Relaxed surfaces of TeSZn2 (I-42d)

Miller indices refer to the conventional cell with roughly a = 5.7 Å, c = 11.4 Å. A slab's termination, or an adsorbate's site, needn't be the most stable one. Unless it was free, the lattice is the bulk crystal's, which may come from another functional.

A (110) slab (6 S, 6 Te and 12 Zn atoms), relaxed in r2SCAN:
24
Lattice="7.0288 0 0 -2.3244 6.6333 0 0 0 24.7537" pbc="T T F"
Te 2.39 3.251 7.001
S -0.006 0.037 7.265
Zn 2.729 5.681 7.718
Zn 0.166 2.231 7.861
Zn -1.298 5.722 9.108
Zn 3.504 2.69 9.328
S 5.798 3.368 9.304
Te 3.433 0.054 9.418
Zn 0.03 2.673 11.209
S 2.293 3.367 11.283
Te 6.969 0.038 11.358
Zn 2.201 5.715 11.611
Zn 3.363 2.398 13.143
Te 5.807 3.355 13.395
S 3.455 0.05 13.471
Zn -1.133 5.99 13.544
Te 2.271 3.371 15.336
S 6.961 0.052 15.45
Zn 2.342 6.007 15.426
Zn -0.136 2.406 15.645
Zn -0.996 5.548 16.892
Zn 3.891 2.364 17.036
S -1.168 3.354 17.489
Te 1.228 6.567 17.753

A (102) slab (12 S, 12 Te and 24 Zn atoms), relaxed in r2SCAN:
48
Lattice="5.7503 0 0 0 16.2403 0 0 0 24.7381" pbc="T T F"
Te 5.735 12.09 7.015
Te 0.055 16.213 6.969
S 0.055 4.157 7.264
S 5.725 8.151 7.302
Zn 4.726 2.208 7.635
Zn 4.822 6.125 7.777
Zn 4.466 14.192 7.814
Zn 4.56 9.994 7.942
Zn 1.342 8.301 9.162
Zn 1.515 12.147 9.162
Te 2.784 2.014 9.298
Zn 1.155 4.081 9.3
Zn 1.33 16.052 9.278
Te 2.79 6.122 9.351
S 2.784 10.157 9.397
S 2.776 14.17 9.36
S 5.679 16.215 11.241
Zn 4.466 2.004 11.329
S 5.68 4.045 11.339
Te 5.673 12.171 11.297
Zn 4.209 14.359 11.252
Te 5.678 8.125 11.396
Zn 4.248 5.923 11.544
Zn 3.99 10.154 11.464
Zn 1.373 4.197 13.194
Te 2.803 1.995 13.342
Zn 1.115 16.206 13.274
S 2.805 6.075 13.399
Zn 1.591 8.116 13.409
Te 2.798 14.189 13.442
S 2.804 10.145 13.497
Zn 1.334 12.001 13.486
S 5.659 16.204 15.341
Te 5.665 3.998 15.387
Zn 4.03 6.039 15.439
Te 5.66 8.106 15.44
S 5.651 12.191 15.379
Zn 4.205 10.308 15.46
Zn 4.218 1.819 15.576
Zn 4.391 14.213 15.576
Zn 1.684 0.126 16.796
Zn 1.591 12.168 16.924
Zn 1.947 3.995 16.961
Zn 1.851 7.912 17.104
S 2.85 1.969 17.436
S 2.93 5.963 17.475
Te 2.86 14.27 17.723
Te 2.93 10.147 17.769

A (001) slab (6 S, 6 Te and 12 Zn atoms), relaxed in r2SCAN:
24
Lattice="5.7503 0 0 0 5.7503 0 0 0 31.4598" pbc="T T F"
Zn 4.32 1.624 8.346
Te 0.18 5.561 8.324
S 2.723 3.014 8.659
Zn 1.588 1.416 9.979
Zn 4.137 4.355 9.981
S 2.882 0.017 11.409
Te 5.735 2.87 11.458
Zn 4.284 1.21 12.877
Zn 1.469 4.543 12.85
Te 2.868 2.878 14.318
S 0.001 5.746 14.28
Zn 1.182 1.438 15.73
Zn 4.56 4.313 15.73
Te 2.868 5.748 17.142
S 0.001 2.88 17.18
Zn 4.284 1.666 18.583
Zn 1.469 4.082 18.609
Te 5.735 0.005 20.002
S 2.882 2.859 20.051
Zn 1.588 1.459 21.48
Zn 4.137 4.271 21.479
S 2.723 5.611 22.801
Zn 4.32 1.251 23.113
Te 0.18 3.064 23.135

A (103) slab (16 S, 16 Te and 32 Zn atoms), relaxed in r2SCAN with the first 22 atoms held:
64
Lattice="10.7487 0 0 3.0763 11.0816 0 0 0 26.9926" pbc="T T F"
S 11.491 2.778 11.507
S 13.029 8.319 11.507
Zn 2.982 3.407 11.905
Zn 4.52 8.948 11.905
S 4.578 1.713 12.303
S 6.116 7.254 12.303
Zn 6.694 2.617 12.829
Zn 8.232 8.158 12.829
Te 8.414 0.648 13.098
Te 9.952 6.189 13.098
Zn 10.779 1.725 13.496
Zn 12.317 7.265 13.496
Te 3.04 5.124 13.894
Te 4.578 10.665 13.894
Zn 3.991 0.384 14.163
Zn 5.529 5.925 14.163
S 6.876 4.059 14.69
S 8.414 9.6 14.69
Zn 9.117 4.688 15.088
Zn 10.655 10.229 15.088
S 10.712 2.994 15.486
S 12.25 8.535 15.486
Te 1.199 2.162 7.219
Te 3.042 8.25 7.251
Zn 3.259 10.788 7.635
Zn 3.546 2.698 8.248
S 5.33 1.291 8.277
S 6.932 6.831 8.329
Zn 5.363 8.411 8.327
Zn 7.318 1.895 9.127
S 10.755 5.966 9.052
S 9.137 0.449 9.166
Zn 8.966 7.329 9.161
Zn 2.022 7.026 9.488
Zn 0.433 1.523 9.644
Te 3.691 4.861 9.764
Te 5.317 10.467 9.942
Zn 4.651 0.405 10.312
Zn 6.103 5.886 10.291
Te 7.708 3.859 10.719
Te 9.217 9.382 10.708
Zn 10.25 4.728 10.921
Zn 11.718 10.174 11.001
Zn 3.589 9.431 15.985
Zn 2.027 4.04 16.079
Te 3.746 1.987 16.261
Te 5.333 7.466 16.294
Zn 6.127 2.986 16.681
Zn 7.733 8.412 16.701
Te 7.655 0.86 17.047
Te 9.28 6.299 17.234
Zn 10.295 1.756 17.338
Zn 11.827 7.291 17.512
Zn 3.028 0.095 17.824
S 3.818 10.863 17.813
Zn 4.52 5.589 17.871
S 2.273 5.35 17.952
S 6.006 4.096 18.702
Zn 8.253 4.375 18.741
S 7.499 9.65 18.678
Zn 9.662 10.202 18.675
Zn 9.595 0.083 19.371
Te 9.995 2.706 19.765
Te 11.565 8.869 19.75
